Relaxed structures: P-3m1 SiTe2(0001) on C2/c BiVO4(110)

8 cells of SiTe2(0001) on 3 of BiVO4(110), with [5-4-10] along [1-1-2]; the film is strained by +1.2% and −3.6% in the plane and +1.7% along its normal. The learned potential PET-MAD placed the film on the substrate, for up to three pairs of terminations. DFT then relaxed up to 6 Å on each side of the interface, with the rest of the substrate held and the rest of the film rigid, and the same atoms of each slab alone.

The interface (24 Bi, 96 O, 16 Si, 32 Te and 24 V atoms), relaxed in r2SCAN+rVV10:
192
Lattice="-7.6648 6.323 0 -7.6664 -6.323 0 0 0 44.8" pbc="T T F"
O -9.778 -2.325 7.175
O -4.667 -2.325 7.175
O -7.222 3.998 7.175
Bi -6.342 -4.201 7.409
Bi -8.897 2.122 7.409
Bi -3.786 2.122 7.409
O -13.42 -0.037 7.588
O -8.31 -0.037 7.588
O -3.199 -0.037 7.588
O -8.209 -5.301 8.051
O -10.763 1.022 8.051
O -5.652 1.022 8.051
V -8.828 -1.511 8.251
V -3.718 -1.511 8.251
V -6.272 4.812 8.251
O -7.395 -2.547 8.546
O -9.949 3.776 8.546
O -4.839 3.776 8.546
O -5.26 -4.105 9.26
O -7.814 2.218 9.26
O -2.704 2.218 9.26
V -8.96 -5.154 9.551
V -11.514 1.169 9.551
V -6.404 1.169 9.551
O -9.644 -1.286 9.789
O -4.534 -1.286 9.789
O -7.088 5.037 9.789
O -12.183 -0.229 10.318
O -7.072 -0.229 10.318
O -1.962 -0.229 10.318
O -7.771 -4.564 10.585
Bi -11.449 -2.432 10.646
Bi -6.339 -2.432 10.646
O -10.325 1.76 10.585
O -5.215 1.76 10.585
Bi -8.893 3.891 10.646
Bi -14.027 0.146 11.896
Bi -8.916 0.146 11.896
Bi -3.806 0.146 11.896
O -10.191 -4.097 12.011
O -5.08 -4.097 12.011
O -7.635 2.226 12.011
O -8.228 -2.155 12.239
O -3.117 -2.155 12.239
O -5.672 4.168 12.239
O -10.783 -1.178 12.671
O -5.672 -1.178 12.671
O -8.227 5.145 12.671
V -8.941 -3.512 13.028
V -11.495 2.811 13.028
V -6.385 2.811 13.028
O -7.664 -4.643 13.319
O -10.218 1.681 13.319
O -5.108 1.681 13.319
O -12.773 0.281 13.915
O -7.663 0.281 13.915
O -2.552 0.281 13.915
V -11.496 -0.85 14.206
V -6.385 -0.85 14.206
V -1.275 -0.85 14.206
O -9.654 -3.183 14.563
O -4.543 -3.183 14.563
O -7.098 3.14 14.563
O -12.209 -2.207 14.995
O -7.099 -2.207 14.995
O -9.653 4.116 14.995
O -10.219 -0.305 15.239
O -5.108 -0.305 15.239
O -7.663 6.018 15.239
Bi -6.386 -4.543 15.37
Bi -8.941 1.78 15.37
Bi -3.83 1.78 15.37
Bi -8.941 -1.89 16.544
Bi -3.831 -1.89 16.544
Bi -6.385 4.433 16.544
O -12.774 0.195 16.676
O -7.663 0.195 16.676
O -2.553 0.195 16.676
O -8.229 -4.226 16.919
O -10.784 2.097 16.919
O -5.673 2.097 16.919
O -10.784 -3.249 17.351
O -5.674 -3.249 17.351
O -8.228 3.074 17.351
V -11.497 0.74 17.708
V -6.386 0.74 17.708
V -1.276 0.74 17.708
O -10.22 -0.391 17.999
O -5.109 -0.391 17.999
O -7.664 5.932 17.999
O -12.775 -1.79 18.595
O -7.664 -1.79 18.595
O -2.554 -1.79 18.595
V -11.498 -2.921 18.886
V -6.387 -2.921 18.886
V -8.941 3.402 18.886
O -12.21 1.069 19.243
O -7.099 1.069 19.243
O -1.989 1.069 19.243
O -7.062 -4.301 19.643
O -9.62 2.024 19.643
O -4.508 2.023 19.64
O -10.238 -2.345 19.907
O -5.125 -2.344 19.898
O -7.691 3.985 19.914
Bi -14.07 -0.289 20.014
Bi -8.954 -0.289 20.011
Bi -3.847 -0.287 20.022
Bi -11.535 2.3 21.245
Bi -8.98 -4.021 21.261
O -12.676 -1.877 21.331
O -7.567 -1.876 21.331
O -2.458 -1.872 21.346
Bi -6.421 2.303 21.259
O -10.786 0.108 21.579
O -5.679 0.11 21.592
O -0.559 0.108 21.597
O -8.193 1.15 22.143
O -3.1 1.157 22.131
O -13.32 1.159 22.15
V -11.463 -1.289 22.348
V -6.368 -1.285 22.362
V -8.902 5.034 22.362
O -10.065 -2.347 22.632
O -4.974 -2.348 22.616
O -7.494 3.984 22.658
O -10.449 2.406 23.333
O -7.923 -3.918 23.372
O -5.359 2.403 23.351
V -6.476 -4.926 23.676
V -9.02 1.387 23.668
V -3.931 1.374 23.659
O -12.182 -1.128 23.862
O -7.1 -1.149 23.877
O -1.951 -1.109 23.872
O -4.451 -0.093 24.34
O -14.624 -0.063 24.394
O -9.551 -0.073 24.351
Bi -8.98 -2.257 24.496
Bi -3.844 -2.264 24.456
Bi -6.381 4.065 24.5
O -5.525 -4.071 24.743
O -2.993 2.202 24.748
O -8.079 2.218 24.758
Te -11.517 -1.948 27.698
Te -5.774 1.183 27.714
Te -1.901 1.164 27.746
Te -7.619 -1.954 27.791
Te -13.411 1.177 27.779
Te -9.613 1.202 27.75
Te -7.733 4.394 27.797
Te -3.839 -1.936 27.892
Si -9.607 -0.944 29.346
Si -7.688 2.207 29.337
Si -3.849 2.213 29.286
Si -7.663 -4.13 29.382
Si -13.422 -0.939 29.375
Si -5.765 -0.916 29.447
Si -11.502 2.185 29.426
Si -1.913 -0.909 29.472
Te -9.607 -3.093 30.939
Te -5.752 3.225 30.936
Te -7.655 -6.251 31.049
Te -5.764 -3.101 31.023
Te -11.501 0.032 31.017
Te -7.701 0.081 30.995
Te -3.851 0.122 31.026
Te -9.58 3.218 31.02
Te -11.508 -2.086 34.519
Te -7.676 -2.086 34.519
Te -3.843 -2.086 34.519
Te -13.424 1.076 34.519
Te -9.591 1.076 34.519
Te -5.759 1.075 34.519
Te -1.926 1.075 34.519
Te -7.675 4.237 34.519
Si -7.681 -4.231 36.163
Si -13.429 -1.069 36.163
Si -9.597 -1.069 36.163
Si -5.764 -1.069 36.163
Si -1.931 -1.069 36.163
Si -11.513 2.092 36.163
Si -7.68 2.092 36.163
Si -3.847 2.092 36.163
Te -9.592 -3.196 37.789
Te -5.759 -3.196 37.789
Te -11.508 -0.035 37.789
Te -7.675 -0.035 37.789
Te -3.842 -0.035 37.789
Te -9.591 3.127 37.789
Te -5.758 3.127 37.789
Te -7.674 6.288 37.789

The strained slab of P-3m1 SiTe2(0001) alone (16 Si and 32 Te atoms), relaxed in r2SCAN+rVV10:
48
Lattice="-7.6648 6.323 0 -7.6664 -6.323 0 0 0 23.04" pbc="T T F"
Te -11.507 -1.955 6.499
Te -7.674 -1.954 6.5
Te -3.841 -1.955 6.5
Te -13.423 1.207 6.5
Te -9.59 1.207 6.502
Te -5.757 1.206 6.499
Te -1.924 1.207 6.502
Te -7.673 4.368 6.5
Si -7.673 -4.103 8.111
Si -13.423 -0.942 8.111
Si -9.591 -0.943 8.11
Si -5.757 -0.942 8.11
Si -1.925 -0.943 8.11
Si -11.508 2.22 8.111
Si -7.672 2.22 8.111
Si -3.842 2.22 8.111
Te -7.675 -6.249 9.724
Te -9.591 -3.089 9.725
Te -5.757 -3.087 9.727
Te -11.506 0.074 9.725
Te -7.674 0.073 9.724
Te -3.84 0.074 9.725
Te -9.589 3.235 9.724
Te -5.757 3.236 9.726
Te -11.501 -2.078 13.202
Te -7.668 -2.078 13.202
Te -3.836 -2.078 13.202
Te -13.417 1.084 13.202
Te -9.584 1.084 13.202
Te -5.752 1.084 13.202
Te -1.919 1.084 13.202
Te -7.668 4.245 13.202
Si -7.674 -4.223 14.846
Si -13.422 -1.061 14.846
Si -9.59 -1.061 14.846
Si -5.757 -1.061 14.846
Si -1.924 -1.061 14.846
Si -11.505 2.101 14.846
Si -7.673 2.101 14.846
Si -3.84 2.101 14.846
Te -9.584 -3.188 16.472
Te -5.752 -3.188 16.472
Te -11.5 -0.027 16.472
Te -7.668 -0.027 16.472
Te -3.835 -0.026 16.472
Te -9.584 3.135 16.472
Te -5.751 3.135 16.472
Te -7.667 6.296 16.472
